Relaxed structures from a DFT study of an O vacancy near the interface of amorphous HfO2 on amorphous Al2O3

They can include metastable forms and reference structures, such as a clean host or a free molecule. Learned potentials proposed many of the starting structures, and made any amorphous part.

A reaction's end (Al52H2Hf40O157), relaxed in r2SCAN:
251
Lattice="11 0 0 0 11 0 0 0 23.3476" pbc="T T T"
O 0.743 4.504 0.106
Hf 0.039 6.558 0.171
Hf 4.676 2.268 0.439
Hf 1.383 9.427 0.424
O 9.68 3.045 0.495
O 3.769 5.429 0.468
O 7.132 7.249 0.601
O 2.525 0.19 0.666
Hf 8.167 1.833 0.832
Hf 4.345 9.952 1.035
O 1.714 7.449 1.137
Hf 8.033 8.939 1.1
O 10.049 8.203 1.171
O 4.43 7.804 1.276
O 7.468 4.952 1.546
O 8.577 10.991 1.532
O 0.972 1.886 1.702
Hf 5.292 5.858 1.828
O 6.293 9.811 1.814
O 5.05 3.817 1.984
O 10.152 5.584 1.995
O 4.452 1.297 2.116
Hf 0.031 3.692 2.064
O 1.052 9.708 2.493
O 7.1 1.817 2.709
Hf 2.437 0.726 2.834
O 1.659 4.348 2.886
Hf 2.816 8.173 2.87
O 3.675 10.089 2.999
Hf 10.689 8.27 3.129
Hf 8.476 5.257 3.214
O 3.829 6.325 3.223
O 8.405 9.02 3.184
Hf 7.299 10.875 3.327
O 9.508 3.441 3.49
O 6.632 6.436 3.503
O 1.161 7.037 3.647
Hf 5.232 2.711 3.673
O 3.44 1.946 4.197
O 9.389 6.951 4.16
Hf 2.406 5.331 4.327
O 7.062 4.018 4.353
O 8.89 0.51 4.514
O 1.242 0.879 4.474
O 4.413 4.387 4.7
Hf 7.433 7.948 4.719
O 6.335 9.729 4.78
Hf 8.356 2.468 4.999
O 3.099 8.444 4.972
O 10.745 9.118 4.971
O 6.358 1.623 5.191
Hf 10.727 0.081 5.463
O 1.874 3.646 5.522
Hf 5.922 5.463 5.486
O 7.829 6.115 5.824
O 5.615 7.459 5.777
Hf 4.535 9.267 5.902
O 4.068 0.265 6.093
Hf 2.553 1.691 6.08
O 10.221 2.068 6.138
O 10.096 5.116 6.124
O 1.385 6.197 6.087
Hf 10.397 7.202 6.062
O 8.545 8.596 6.245
H 3.688 5.746 6.775
O 1.338 0.058 6.858
O 8.091 3.204 6.873
H 4.156 6.338 6.877
Hf 0.681 4.193 7.005
O 4.31 2.867 7.069
Hf 5.561 1.245 7.178
O 0.679 8.35 7.368
O 9.806 10.701 7.401
O 7.636 0.853 7.507
O 6.206 5.02 7.459
Hf 8.432 5.11 7.513
Hf 7.842 9.865 7.563
O 5.805 10.095 7.676
O 1.59 2.47 7.824
Hf 2.214 7.226 7.775
O 3.658 8.656 7.803
O 9.587 6.895 7.893
Hf 9.345 1.849 8.038
O 1.713 5.298 8.328
O 10.063 3.849 8.406
Hf 0.516 10.103 8.431
O 3.855 0.778 8.678
Hf 4.954 4.02 8.72
O 6.008 2.325 8.962
O 8.35 9.268 9.346
O 10.958 0.904 9.375
O 4.2 5.915 9.419
Hf 4.277 9.901 9.383
Hf 2.24 1.695 9.607
O 8.321 5.481 9.556
O 3.217 3.523 9.704
O 2.094 10.362 9.747
O 1.966 7.312 9.814
Hf 9.405 7.365 9.874
O 8.836 2.224 9.989
O 5.831 8.454 10.015
O 10.904 8.779 9.96
Hf 2.233 5.263 10.276
O 5.813 10.914 10.444
O 0.806 3.852 10.536
Hf 9.584 4.082 10.515
O 5.659 3.966 10.826
Hf 5.637 1.859 10.917
Hf 4.678 7.116 10.937
O 10.485 6.08 11.009
O 3.596 8.862 11.133
Hf 7.256 9.629 11.076
O 3.739 1.52 11.25
Hf 10.17 0.9 11.309
Hf 1.48 8.927 11.347
O 8.386 7.907 11.514
O 1.299 1.484 11.56
O 8.216 0.323 11.764
O 3.195 6.027 11.975
O 10.193 2.741 12.106
O 8.287 4.427 12.076
Al 6.561 4.711 12.098
O 6.226 6.467 12.063
O 10.972 10.165 12.106
Al 0.9 3.217 12.203
Al 2.748 1.227 12.717
O 6.468 2.099 12.744
Al 10.749 6.291 12.765
O 1.104 7.483 12.823
Al 7.531 7.343 13.008
O 6.829 9.1 13.006
O 0.67 4.806 13.084
O 2.137 10.456 13.172
O 2.259 2.931 13.345
Al 8.108 1.34 13.361
O 4.249 0.647 13.647
O 9.086 6.35 13.57
Al 2.734 6.634 13.618
O 9.82 0.749 13.669
O 6.608 4.593 13.88
Al 0.34 10.681 13.869
Al 8.396 4.544 13.999
O 3.56 8.206 13.967
Al 5.616 1.543 14.233
Al 3.575 10.021 14.247
O 8.637 2.807 14.314
O 7.02 0.471 14.545
O 4.385 5.878 14.456
Al 1.536 4.092 14.667
O 6.77 7.308 14.748
Al 6.838 9.707 14.683
O 0.878 1.201 14.863
Al 10.229 2.114 14.916
Al 4.907 7.539 15.015
Al 5.393 4.627 15.133
O 1.962 5.843 15.06
O 10.834 9.635 15.202
O 10.837 3.813 15.308
O 5.179 9.496 15.292
O 5.211 2.828 15.383
O 8.243 9.172 15.616
O 8.435 5.2 15.794
O 3.048 10.778 15.76
Al 8.225 7.293 15.899
Al 2.201 1.327 16.031
O 2.399 3.187 15.977
O 10 7.066 16.195
O 9.66 1.201 16.325
Al 10.249 5.166 16.425
Al 9.335 10.403 16.365
Al 0.072 8.445 16.491
O 4.345 7.358 16.68
Al 2.267 6.233 16.807
O 5.877 4.886 16.875
Al 4.366 10.283 16.978
Al 5.514 2.399 17.143
O 1.64 7.902 17.122
O 5.291 0.731 17.216
Al 7.662 4.628 17.331
O 0.732 5.465 17.331
O 7.258 2.825 17.357
O 7.39 7.168 17.491
Al 8.528 1.637 17.579
O 10.369 9.679 17.633
O 8.034 10.957 17.62
O 2.505 1.532 17.733
Al 2.549 3.37 17.773
Al 5.647 7.628 17.816
O 9.584 4.322 17.902
O 3.214 5.166 17.877
O 5.578 9.351 18.036
O 2.988 10.051 18.173
O 4.419 3.152 18.392
Al 4.925 4.971 18.443
Al 2.152 8.634 18.656
Al 6.941 10.213 18.747
O 1.178 3.516 18.937
Al 0.165 5.026 19.015
O 7.645 5.099 19.071
Al 2.724 0.486 19.235
O 9.15 2.023 19.152
O 5.372 6.568 19.163
Al 10.733 10.348 19.248
Al 8.05 6.943 19.268
O 9.781 6.803 19.423
O 0.896 0.607 19.539
O 7.747 8.835 19.527
Al 8.838 3.81 19.591
O 0.719 8.951 19.653
O 1.17 6.235 19.894
O 3.128 7.883 19.873
O 6.764 0.412 20.118
Al 1.034 2.279 20.198
O 5.39 4.412 20.238
O 2.785 1.971 20.271
Al 4.015 3.186 20.369
Al 0.032 7.507 20.4
O 9.527 10.763 20.442
O 10.289 4.231 20.519
O 3.833 10.629 20.493
Al 8.329 1.246 20.581
Al 2.733 6.287 20.728
O 7.897 3.022 20.91
Al 5.764 6.067 20.961
O 7.317 6.958 21.007
O 3.013 4.505 21.085
Al 4.035 8.866 21.083
Al 7.317 8.704 21.239
Al 5.311 0.28 21.279
O 5.111 2.219 21.394
O 5.719 9.362 21.484
Al 6.411 3.46 21.645
O 4.361 6.94 21.675
O 0.487 2.397 21.896
O 10.976 8.004 22.096
Al 9.665 10.608 22.199
Al 10.376 3.853 22.318
O 8.556 0.986 22.36
O 6.396 5.072 22.387
O 1.953 6.332 22.355
O 8.432 9.327 22.472
O 9.42 5.479 22.704
O 3.118 8.925 22.652
Al 2.5 4.547 22.856
O 0.214 10.968 22.951
O 5.089 0.374 23.053
O 2.815 2.786 23.222
Al 1.338 1.491 23.307
O 6.612 2.696 23.319
Al 7.767 5.72 23.296
Al 3.32 7.138 23.301

A reaction's end (Al52H2Hf40O157), relaxed in r2SCAN:
251
Lattice="11 0 0 0 11 0 0 0 23.3476" pbc="T T T"
Al 3.334 7.147 0.007
O 0.769 4.505 0.138
Hf 0.078 6.548 0.23
Hf 1.214 9.497 0.348
O 2.433 0.168 0.517
Hf 4.705 2.305 0.462
O 9.684 3.078 0.512
O 3.787 5.435 0.514
O 7.153 7.254 0.628
Hf 8.175 1.844 0.812
Hf 4.554 9.977 0.936
Hf 8.112 8.936 1.092
O 1.763 7.59 1.175
O 10.099 8.221 1.151
O 4.462 7.807 1.303
O 8.607 10.983 1.457
O 7.513 4.971 1.594
O 0.994 1.921 1.674
Hf 5.405 5.821 1.817
O 6.343 9.806 1.785
O 4.428 1.153 2.019
O 5.08 3.766 1.99
O 10.227 5.648 2.026
Hf 0.068 3.749 2.13
O 0.912 9.833 2.36
O 7.075 1.765 2.628
O 3.458 9.92 2.588
Hf 2.361 0.7 2.747
O 1.684 4.38 2.967
Hf 2.966 7.976 3.047
Hf 10.742 8.245 3.145
O 8.49 9.024 3.156
O 3.965 6.252 3.299
Hf 8.46 5.264 3.352
Hf 7.394 10.879 3.357
O 9.547 3.478 3.539
O 6.632 6.469 3.487
Hf 5.291 2.638 3.689
O 1.278 7.091 3.723
O 3.478 1.829 4.13
O 9.481 6.947 4.191
O 7.056 3.963 4.329
O 1.263 0.821 4.422
O 8.974 0.513 4.463
Hf 2.57 5.132 4.524
O 4.47 4.242 4.691
Hf 7.538 7.947 4.729
O 6.392 9.732 4.717
O 3.287 8.58 4.886
Hf 8.395 2.464 5.041
O 10.857 9.096 4.967
O 6.456 1.542 5.146
Hf 10.783 0.065 5.474
O 1.859 3.509 5.535
Hf 5.806 5.559 5.528
O 7.831 5.981 5.676
O 5.862 7.575 5.891
Hf 4.675 9.251 6.041
O 4.178 0.219 6.077
Hf 2.637 1.627 6.085
O 10.243 2.006 6.138
O 1.503 6.044 6.106
H 3.907 6.307 6.123
Hf 10.62 7.206 6.146
O 10.189 5.141 6.199
O 8.639 8.627 6.204
O 1.424 0.018 6.828
O 4.305 2.733 6.934
O 8.126 3.202 6.871
Hf 0.782 4.207 7.124
Hf 5.649 1.221 7.185
H 3.228 4.873 7.422
O 6.192 5.03 7.425
O 1.004 8.17 7.369
O 9.938 10.588 7.42
O 7.759 0.828 7.489
Hf 8.473 5.107 7.464
Hf 7.954 9.837 7.582
Hf 2.664 6.841 7.734
O 5.908 10.113 7.688
O 1.609 2.436 7.839
O 3.737 8.655 7.849
O 9.569 6.982 7.854
Hf 9.473 1.793 8.062
O 10.098 3.793 8.394
Hf 0.688 9.911 8.369
Hf 4.752 4.073 8.541
O 1.262 5.552 8.584
O 3.861 0.787 8.671
O 5.946 2.401 8.871
O 4.08 5.973 9.282
O 0.011 0.824 9.368
O 8.4 9.258 9.382
Hf 4.292 9.933 9.427
O 8.393 5.473 9.504
Hf 2.21 1.658 9.625
O 3.116 3.569 9.713
O 2.137 10.343 9.763
Hf 9.454 7.341 9.872
O 0.01 8.685 9.937
O 8.848 2.183 9.966
O 5.782 8.456 10.026
O 2.292 7.369 10.072
Hf 2.106 5.263 10.382
O 5.867 10.97 10.397
Hf 9.561 4.041 10.51
O 0.736 3.777 10.574
Hf 5.596 1.94 10.827
O 5.581 4.018 10.774
Hf 4.492 7.177 10.901
O 10.536 6.051 11.026
Hf 7.237 9.61 11.061
O 3.715 1.526 11.236
Hf 10.185 0.827 11.28
O 3.677 9.032 11.292
Hf 1.547 8.918 11.396
O 8.365 7.859 11.484
O 1.277 1.442 11.592
O 8.25 0.27 11.764
O 8.226 4.443 12.033
Al 6.486 4.764 12.044
O 6.116 6.508 12.04
O 10.13 2.673 12.118
O 3.213 5.928 12.052
O 10.966 10.118 12.117
Al 0.838 3.157 12.239
Al 2.744 1.218 12.72
O 6.47 2.083 12.665
Al 10.736 6.279 12.784
O 1.113 7.45 12.856
Al 7.471 7.329 12.969
O 6.836 9.096 13
O 0.627 4.768 13.101
O 2.121 10.456 13.214
Al 8.122 1.338 13.312
O 2.227 2.908 13.36
O 4.245 0.649 13.637
O 9.055 6.334 13.566
O 9.805 0.72 13.706
Al 2.735 6.608 13.651
O 6.56 4.583 13.844
Al 0.325 10.671 13.878
Al 8.349 4.541 13.962
O 3.538 8.197 14.005
Al 5.626 1.56 14.163
O 8.622 2.811 14.296
Al 3.58 10.023 14.254
O 7.013 0.485 14.516
O 4.358 5.865 14.509
Al 1.517 4.083 14.676
O 6.743 7.293 14.74
Al 6.832 9.721 14.662
O 0.862 1.199 14.888
Al 10.209 2.11 14.918
Al 4.894 7.531 15.025
Al 5.377 4.605 15.13
O 1.932 5.833 15.081
O 10.824 9.629 15.218
O 10.832 3.799 15.349
O 5.178 9.504 15.298
O 5.222 2.792 15.391
O 8.222 9.174 15.612
O 8.415 5.192 15.791
O 3.075 10.815 15.773
Al 8.203 7.29 15.876
Al 2.192 1.345 16.035
O 2.408 3.199 15.986
O 9.977 7.066 16.203
O 9.657 1.207 16.336
Al 9.324 10.407 16.348
Al 10.243 5.174 16.43
Al 0.052 8.441 16.504
O 4.3 7.35 16.69
Al 2.275 6.252 16.814
O 5.849 4.888 16.879
Al 4.348 10.301 16.994
Al 5.511 2.388 17.16
O 1.621 7.915 17.152
Al 7.634 4.658 17.328
O 5.311 0.716 17.366
O 7.25 2.846 17.366
O 0.725 5.495 17.354
O 7.361 7.171 17.48
Al 8.517 1.651 17.569
O 10.34 9.681 17.636
O 8.014 10.974 17.605
O 2.496 1.55 17.744
Al 2.542 3.389 17.778
Al 5.617 7.622 17.811
O 9.586 4.374 17.935
O 3.195 5.176 17.907
O 5.521 9.335 18.031
O 2.962 10.069 18.196
O 4.417 3.166 18.417
Al 4.911 4.982 18.454
Al 2.123 8.655 18.681
Al 6.857 10.269 18.689
O 1.173 3.535 18.949
Al 0.163 5.038 19.026
O 9.137 2.055 19.139
O 7.619 5.132 19.069
Al 2.7 0.505 19.243
O 5.33 6.585 19.177
Al 10.697 10.372 19.233
Al 8.012 6.986 19.263
O 0.867 0.627 19.546
O 9.732 6.891 19.501
O 7.643 8.877 19.506
Al 8.821 3.845 19.586
O 0.69 8.988 19.675
O 3.071 7.919 19.94
O 1.125 6.251 19.96
O 6.713 0.436 20.098
Al 1.011 2.295 20.195
O 2.764 1.986 20.288
O 5.369 4.443 20.277
Al 3.991 3.209 20.382
O 9.462 10.787 20.396
Al 8.275 1.286 20.536
O 10.272 4.235 20.541
Al 0.014 7.556 20.45
O 3.802 10.644 20.533
Al 2.702 6.307 20.768
O 7.85 3.053 20.873
Al 5.743 6.099 20.981
O 7.281 6.992 21.002
O 2.992 4.529 21.113
Al 3.996 8.891 21.137
Al 7.261 8.732 21.218
Al 5.295 0.329 21.259
O 5.084 2.252 21.417
O 5.674 9.382 21.577
Al 6.393 3.502 21.651
O 4.34 6.969 21.711
O 0.488 2.409 21.905
Al 9.555 10.638 22.143
O 0.088 8.08 22.163
O 8.487 1.022 22.313
Al 10.39 3.87 22.342
O 6.408 5.113 22.424
O 1.961 6.345 22.424
O 8.414 9.309 22.438
O 9.465 5.538 22.722
O 3.131 8.96 22.777
Al 2.524 4.559 22.892
O 0.093 10.95 22.895
O 5.194 0.422 23.038
O 2.839 2.8 23.233
Al 1.361 1.548 23.278
O 6.63 2.744 23.311
Al 7.806 5.73 23.334

A reaction's end (Al52Hf40O157), relaxed in r2SCAN:
249
Lattice="11 0 0 0 11 0 0 0 23.3476" pbc="T T T"
Al 3.306 7.155 0.022
O 0.748 4.509 0.143
Hf 0.046 6.548 0.245
Hf 1.19 9.495 0.343
Hf 4.693 2.295 0.447
O 2.416 0.163 0.531
O 9.667 3.071 0.509
O 3.757 5.447 0.527
O 7.109 7.252 0.629
Hf 8.163 1.834 0.814
Hf 4.51 9.988 0.972
Hf 8.058 8.939 1.097
O 1.733 7.595 1.179
O 10.042 8.219 1.153
O 4.42 7.827 1.325
O 8.585 10.974 1.474
O 7.483 4.964 1.592
O 0.977 1.926 1.675
Hf 5.362 5.826 1.845
O 6.306 9.822 1.806
O 4.404 1.143 2.009
O 5.06 3.758 1.967
O 10.186 5.635 2.019
Hf 0.051 3.755 2.137
O 0.877 9.845 2.353
O 7.053 1.759 2.62
O 3.428 9.928 2.651
Hf 2.346 0.719 2.751
O 1.651 4.391 2.992
Hf 2.883 7.993 3.077
Hf 10.651 8.316 3.147
O 8.434 9.023 3.174
Hf 8.429 5.261 3.343
O 3.89 6.275 3.302
Hf 7.36 10.882 3.385
O 9.529 3.471 3.536
O 6.6 6.454 3.48
Hf 5.286 2.639 3.671
O 1.166 7.155 3.731
O 3.473 1.837 4.128
O 9.425 6.957 4.183
O 7.055 3.948 4.345
O 1.259 0.835 4.433
O 8.96 0.525 4.476
O 4.485 4.255 4.628
Hf 2.578 5.128 4.553
Hf 7.466 7.912 4.74
O 6.334 9.708 4.724
Hf 8.386 2.476 5.041
O 3.216 8.51 4.961
O 10.778 9.137 4.983
O 6.449 1.52 5.131
Hf 10.769 0.095 5.484
O 1.872 3.503 5.539
Hf 5.765 5.499 5.64
O 7.788 6 5.708
O 5.731 7.51 5.858
Hf 4.642 9.251 6.034
O 4.162 0.225 6.069
Hf 2.632 1.622 6.085
O 10.165 5.13 6.132
O 1.494 6.077 6.085
Hf 10.629 7.197 6.089
O 10.273 2.048 6.155
O 8.552 8.612 6.226
O 1.415 0.025 6.829
O 4.322 2.78 6.922
O 8.139 3.2 6.875
Hf 0.712 4.16 7.056
Hf 5.637 1.226 7.182
O 0.962 8.216 7.334
O 9.912 10.617 7.418
O 7.734 0.84 7.48
O 6.329 5.015 7.525
Hf 8.484 5.125 7.471
Hf 7.933 9.848 7.589
Hf 2.606 6.947 7.749
O 5.89 10.112 7.679
O 1.616 2.44 7.83
O 9.625 6.958 7.84
O 3.719 8.695 7.869
Hf 9.437 1.808 8.064
O 10.094 3.812 8.399
Hf 0.663 9.942 8.372
Hf 4.815 4.094 8.516
O 1.446 5.405 8.473
O 3.868 0.8 8.656
O 5.966 2.402 8.864
O 4.085 5.944 9.274
O 0.005 0.837 9.364
O 8.402 9.251 9.378
Hf 4.295 9.953 9.439
O 8.408 5.497 9.517
Hf 2.211 1.67 9.62
O 3.182 3.538 9.679
O 2.134 10.357 9.757
Hf 9.448 7.343 9.861
O 0.011 8.69 9.926
O 8.852 2.197 9.971
O 2.26 7.333 10
O 5.791 8.47 10.019
Hf 2.179 5.234 10.341
O 5.877 10.982 10.399
Hf 9.581 4.058 10.511
O 0.784 3.774 10.559
Hf 5.585 1.957 10.818
O 5.605 4.03 10.771
Hf 4.523 7.16 10.874
O 10.545 6.051 11.007
Hf 7.247 9.617 11.064
O 3.713 1.51 11.234
Hf 10.191 0.842 11.282
O 3.658 8.993 11.261
Hf 1.534 8.908 11.377
O 8.382 7.873 11.49
O 1.28 1.444 11.592
O 8.256 0.277 11.758
O 8.244 4.448 12.031
Al 6.508 4.77 12.042
O 3.224 5.942 12.03
O 6.135 6.515 12.027
O 10.15 2.695 12.107
O 10.971 10.119 12.106
Al 0.859 3.167 12.231
Al 2.744 1.212 12.721
O 6.464 2.083 12.657
Al 10.746 6.277 12.768
O 1.119 7.451 12.838
Al 7.485 7.336 12.97
O 6.838 9.101 12.998
O 0.637 4.771 13.097
O 2.122 10.453 13.208
Al 8.117 1.341 13.306
O 2.24 2.91 13.357
O 4.242 0.646 13.641
O 9.069 6.335 13.559
Al 2.745 6.609 13.639
O 9.812 0.731 13.687
O 6.573 4.593 13.839
Al 0.327 10.672 13.871
Al 8.362 4.546 13.961
O 3.538 8.199 14
Al 5.622 1.561 14.159
O 8.624 2.813 14.286
Al 3.575 10.021 14.256
O 7.013 0.489 14.51
O 4.365 5.871 14.493
Al 1.519 4.085 14.675
O 6.748 7.296 14.736
Al 6.829 9.726 14.661
O 0.86 1.2 14.883
Al 10.21 2.113 14.911
Al 4.895 7.536 15.021
Al 5.383 4.612 15.12
O 1.939 5.836 15.074
O 10.818 9.632 15.211
O 10.83 3.803 15.343
O 5.176 9.504 15.295
O 5.222 2.803 15.376
O 8.218 9.178 15.613
O 8.415 5.194 15.79
O 3.061 10.806 15.774
Al 8.199 7.297 15.883
Al 2.187 1.341 16.035
O 2.403 3.196 15.985
O 9.972 7.071 16.205
O 9.645 1.208 16.325
Al 9.319 10.409 16.348
Al 10.238 5.176 16.429
Al 0.05 8.446 16.5
O 4.301 7.352 16.685
Al 2.269 6.254 16.811
O 5.845 4.887 16.874
Al 4.34 10.303 16.994
Al 5.503 2.398 17.148
O 1.617 7.917 17.15
O 5.295 0.726 17.332
Al 7.629 4.657 17.325
O 7.244 2.846 17.359
O 0.719 5.498 17.351
O 7.354 7.171 17.482
Al 8.509 1.65 17.565
O 10.341 9.686 17.633
O 8.01 10.972 17.607
O 2.48 1.548 17.745
Al 2.534 3.387 17.778
Al 5.61 7.626 17.814
O 9.582 4.373 17.934
O 3.188 5.177 17.902
O 5.519 9.342 18.031
O 2.956 10.069 18.199
O 4.406 3.166 18.409
Al 4.902 4.982 18.45
Al 2.114 8.655 18.683
Al 6.865 10.257 18.698
O 1.165 3.539 18.949
Al 0.153 5.042 19.026
O 9.128 2.05 19.137
O 7.611 5.126 19.066
Al 2.686 0.506 19.246
O 5.321 6.585 19.176
Al 10.688 10.371 19.235
Al 8.003 6.976 19.267
O 9.724 6.883 19.506
O 7.645 8.866 19.509
O 0.854 0.629 19.551
Al 8.813 3.841 19.585
O 0.678 8.985 19.677
O 3.059 7.918 19.943
O 1.114 6.252 19.962
O 6.702 0.434 20.095
Al 0.998 2.3 20.197
O 2.752 1.991 20.286
O 5.355 4.44 20.271
Al 3.978 3.212 20.385
O 9.449 10.779 20.397
Al 8.265 1.281 20.537
O 10.262 4.232 20.543
Al 0.002 7.554 20.458
O 3.78 10.646 20.539
Al 2.688 6.309 20.779
O 7.84 3.048 20.869
Al 5.723 6.095 20.985
O 7.266 6.983 21.003
O 2.982 4.532 21.123
Al 3.978 8.89 21.143
Al 7.247 8.722 21.218
Al 5.282 0.316 21.259
O 5.069 2.248 21.42
Al 6.383 3.495 21.649
O 5.661 9.379 21.552
O 4.323 6.97 21.719
O 0.476 2.412 21.908
Al 9.537 10.627 22.145
O 0.065 8.087 22.17
O 8.471 1.012 22.314
Al 10.371 3.871 22.346
O 6.388 5.104 22.418
O 1.938 6.351 22.428
O 8.386 9.307 22.445
O 9.438 5.539 22.724
O 3.109 8.964 22.78
Al 2.505 4.564 22.9
O 0.075 10.954 22.895
O 5.169 0.402 23.039
O 2.823 2.8 23.236
Al 1.344 1.551 23.282
O 6.62 2.731 23.305
Al 7.775 5.727 23.338
